Relaxed structures: P63/mmc Nb2GaC(10-10) on Fm-3m Cu(110)

2 cells of Nb2GaC(10-10) on 9 of Cu(110), with [1-210] along [1-11]; the film is strained by −1.1% and −3.1% in the plane and +2.1% along its normal. The learned potential PET-MAD placed the film on the substrate, for up to three pairs of terminations. DFT then relaxed up to 6 Å on each side of the interface, with the rest of the substrate held and the rest of the film rigid, and the same atoms of each slab alone.

The interface (20 C, 90 Cu, 20 Ga and 40 Nb atoms), relaxed in r2SCAN+rVV10:
170
Lattice="-5.0479 3.5694 0 -7.5718 -10.7081 0 0 0 40.32" pbc="T T F"
Cu -8.83 -8.925 7.187
Cu -11.354 -5.356 7.187
Cu -8.83 -5.356 7.187
Cu -6.306 -5.356 7.187
Cu -8.83 -1.787 7.187
Cu -6.306 -1.787 7.187
Cu -3.782 -1.787 7.187
Cu -6.306 1.783 7.187
Cu -3.782 1.783 7.187
Cu -10.092 -7.141 8.322
Cu -7.568 -7.141 8.322
Cu -10.092 -3.571 8.322
Cu -7.568 -3.571 8.322
Cu -5.044 -3.571 8.322
Cu -7.568 -0.002 8.322
Cu -5.044 -0.002 8.322
Cu -2.52 -0.002 8.322
Cu -5.044 3.568 8.322
Cu -8.829 -8.923 9.619
Cu -11.353 -5.354 9.619
Cu -8.829 -5.354 9.619
Cu -6.305 -5.354 9.619
Cu -8.829 -1.785 9.619
Cu -6.305 -1.785 9.619
Cu -3.781 -1.784 9.619
Cu -6.305 1.785 9.619
Cu -3.781 1.785 9.619
Cu -10.094 -7.139 10.854
Cu -7.57 -7.139 10.854
Cu -10.094 -3.57 10.854
Cu -7.57 -3.57 10.854
Cu -5.046 -3.57 10.854
Cu -7.57 0 10.854
Cu -5.046 0 10.854
Cu -2.523 0 10.854
Cu -5.046 3.569 10.854
Cu -8.834 -8.924 12.093
Cu -6.31 -8.923 12.093
Cu -8.834 -5.354 12.093
Cu -6.31 -5.354 12.093
Cu -3.786 -5.354 12.093
Cu -6.31 -1.785 12.093
Cu -3.786 -1.785 12.093
Cu -1.262 -1.785 12.093
Cu -3.786 1.785 12.093
Cu -10.113 -7.121 13.331
Cu -7.604 -7.095 13.331
Cu -5.018 -0.043 13.347
Cu -2.511 -0.004 13.326
Cu 0.001 0.001 13.297
Cu -5.069 -7.082 13.367
Cu -5.044 -3.582 13.375
Cu -7.578 -3.53 13.379
Cu -7.557 -0.051 13.37
Cu -6.352 -8.82 14.56
Cu -6.319 -5.261 14.632
Cu -8.84 -5.21 14.625
Cu -3.78 -1.899 14.625
Cu -6.274 1.694 14.555
Cu -8.868 -8.864 14.688
Cu -3.795 -5.353 14.671
Cu -6.307 -1.846 14.679
Cu -3.757 1.751 14.681
Cu -7.578 -10.692 15.639
Cu -10.138 -6.955 15.716
Cu -2.477 -0.159 15.7
Cu -7.606 -6.993 15.755
Cu -5.043 -0.091 15.794
Cu -5.112 -7.071 15.919
Cu -7.546 -0.076 15.943
Cu -5.067 -3.607 16.041
Cu -7.543 -3.487 16.052
Cu -6.523 -8.836 17.061
Cu -6.168 1.755 17.075
Cu -6.443 -5.451 17.223
Cu -3.865 -5.401 17.243
Cu -8.925 -5.113 17.248
Cu -3.758 -1.882 17.163
Cu -6.147 -1.637 17.362
Cu -11.473 -7.852 17.554
Cu -8.911 -7.635 17.586
Cu -3.627 0.55 17.572
Cu -1.174 0.701 17.587
Cu -2.632 -3.638 18.512
Cu -7.462 -3.048 18.723
Cu -5.204 -4.157 18.843
Ga -10.274 -6.24 19.028
Cu -2.49 -1.085 19.016
Cu -5.381 0.726 19.085
Ga -7.482 -8.233 19.329
Nb -5.052 -7.097 19.416
Nb -7.678 -5.56 19.677
Nb -2.575 1.737 19.765
Nb -5.104 3.431 19.799
Cu -6.175 -1.312 20.02
Cu -4.049 -2.567 20.161
C -5.698 -5.376 20.487
C -8.24 -3.633 20.498
C -2.01 -0.142 20.672
C -4.525 1.592 20.662
Nb -6.301 -3.567 21.449
Nb -8.789 -1.731 21.375
Ga -8.933 -7.225 21.525
Ga -11.364 -5.486 21.522
Nb -1.48 -2.073 21.498
Nb -3.959 -0.246 21.519
Nb -6.41 -6.431 22.367
Nb -8.949 -4.621 22.377
Ga -6.413 -1.013 22.523
Nb -1.273 0.862 22.46
Nb -3.817 2.637 22.472
Ga -3.856 -2.822 22.578
C -7.001 -4.57 23.299
C -9.507 -2.747 23.267
C -0.739 -1.045 23.329
C -3.244 0.749 23.341
Ga -7.63 -8.129 24.225
Ga -10.16 -6.345 24.249
Nb -5.066 -4.506 24.26
Nb -7.59 -2.714 24.258
Nb -2.661 -1.093 24.295
Nb -5.189 0.683 24.29
Nb -7.694 -5.556 25.18
Nb -10.218 -3.771 25.18
Ga -5.117 -1.898 25.212
Ga -7.641 -0.114 25.212
Nb -0.018 -0.02 25.18
Nb -2.542 1.765 25.18
C -5.749 -5.464 26.106
C -8.273 -3.68 26.106
C -1.963 -0.112 26.106
C -4.487 1.673 26.106
Ga -8.902 -7.253 27.002
Ga -11.426 -5.468 27.002
Nb -3.804 -5.373 27.032
Nb -6.328 -3.588 27.032
Nb -3.909 -0.205 27.033
Nb -6.433 1.58 27.033
Nb -6.452 -6.455 27.907
Nb -8.976 -4.67 27.907
Nb -1.261 0.877 27.907
Nb -3.784 2.662 27.907
Ga -3.857 -2.79 28.033
Ga -6.381 -1.005 28.033
C -7.046 -4.62 28.842
C -9.57 -2.835 28.842
C -3.188 0.826 28.844
C -5.712 2.611 28.844
Ga -7.639 -8.15 29.76
Ga -10.163 -6.365 29.76
Nb -5.092 -4.534 29.777
Nb -7.616 -2.749 29.777
Nb -2.616 -1.047 29.775
Nb -5.14 0.738 29.775
Ga -5.115 -1.902 30.62
Ga -7.639 -0.117 30.62
Nb -7.71 -5.563 30.679
Nb -10.234 -3.778 30.679
Nb -2.527 1.763 30.687
Nb -5.05 3.548 30.687
C -5.845 -5.601 31.739
C -8.369 -3.817 31.739
C -1.871 0.014 31.743
C -4.395 1.799 31.743
Nb -6.332 -3.614 32.321
Nb -8.856 -1.829 32.321
Nb -3.907 -0.191 32.319
Nb -6.431 1.594 32.319
Ga -3.856 -2.802 33.259
Ga -6.38 -1.017 33.259

The strained slab of P63/mmc Nb2GaC(10-10) alone (20 C, 20 Ga and 40 Nb atoms), relaxed in r2SCAN+rVV10:
80
Lattice="-5.0479 3.5694 0 -7.5718 -10.7081 0 0 0 28" pbc="T T F"
Ga -7.661 -8.125 6.695
Ga -10.185 -6.34 6.694
Nb -7.569 -10.671 7.748
Nb -10.093 -8.886 7.747
Nb -5.229 -7.364 7.747
Nb -7.753 -5.579 7.747
C -5.723 -5.385 8.372
C -8.246 -3.6 8.372
C -2.029 -0.157 8.371
C -4.552 1.627 8.371
Nb -3.824 -5.378 9.389
Nb -6.348 -3.593 9.389
Nb -1.402 -1.948 9.389
Nb -3.926 -0.163 9.389
Ga -6.399 -9.017 9.47
Ga -8.923 -7.232 9.47
Ga -3.875 -2.77 10.226
Ga -6.399 -0.986 10.226
Nb -6.425 -6.379 10.35
Nb -8.949 -4.594 10.35
Nb -1.325 0.839 10.35
Nb -3.849 2.624 10.35
C -4.469 -6.29 11.255
C -6.992 -4.505 11.255
C -0.758 -1.036 11.256
C -3.282 0.749 11.256
Ga -7.662 -8.123 12.075
Ga -10.185 -6.339 12.075
Nb -5.055 -4.442 12.186
Nb -7.579 -2.658 12.186
Nb -2.695 -1.098 12.187
Nb -5.219 0.687 12.187
Nb -5.189 -7.322 13.074
Nb -7.713 -5.537 13.074
Ga -2.612 -3.664 13.106
Ga -5.136 -1.88 13.106
Nb -0.038 -0.001 13.073
Nb -2.562 1.784 13.073
C -5.768 -5.446 14
C -8.292 -3.661 14
C -1.983 -0.093 14
C -4.507 1.692 14
Ga -6.398 -9.019 14.896
Ga -8.922 -7.234 14.896
Nb -3.823 -5.355 14.926
Nb -6.347 -3.57 14.926
Nb -1.404 -1.97 14.926
Nb -3.928 -0.186 14.926
Nb -6.471 -6.436 15.801
Nb -8.995 -4.651 15.801
Nb -1.28 0.896 15.801
Nb -3.804 2.68 15.801
Ga -3.876 -2.771 15.926
Ga -6.4 -0.987 15.926
C -4.542 -6.386 16.736
C -7.066 -4.601 16.736
C -0.683 -0.94 16.737
C -3.207 0.845 16.737
Ga -7.659 -8.131 17.654
Ga -10.183 -6.347 17.654
Nb -5.111 -4.515 17.671
Nb -7.635 -2.73 17.671
Nb -2.636 -1.028 17.669
Nb -5.159 0.756 17.669
Ga -2.61 -3.668 18.514
Ga -5.134 -1.883 18.514
Nb -5.205 -7.329 18.573
Nb -7.729 -5.545 18.573
Nb -0.022 -0.003 18.581
Nb -2.546 1.782 18.581
C -5.864 -5.583 19.633
C -8.388 -3.798 19.633
C -1.89 0.032 19.636
C -4.415 1.817 19.636
Nb -3.828 -5.38 20.214
Nb -6.352 -3.595 20.214
Nb -1.403 -1.957 20.213
Nb -3.927 -0.173 20.213
Ga -3.875 -2.783 21.153
Ga -6.399 -0.998 21.153
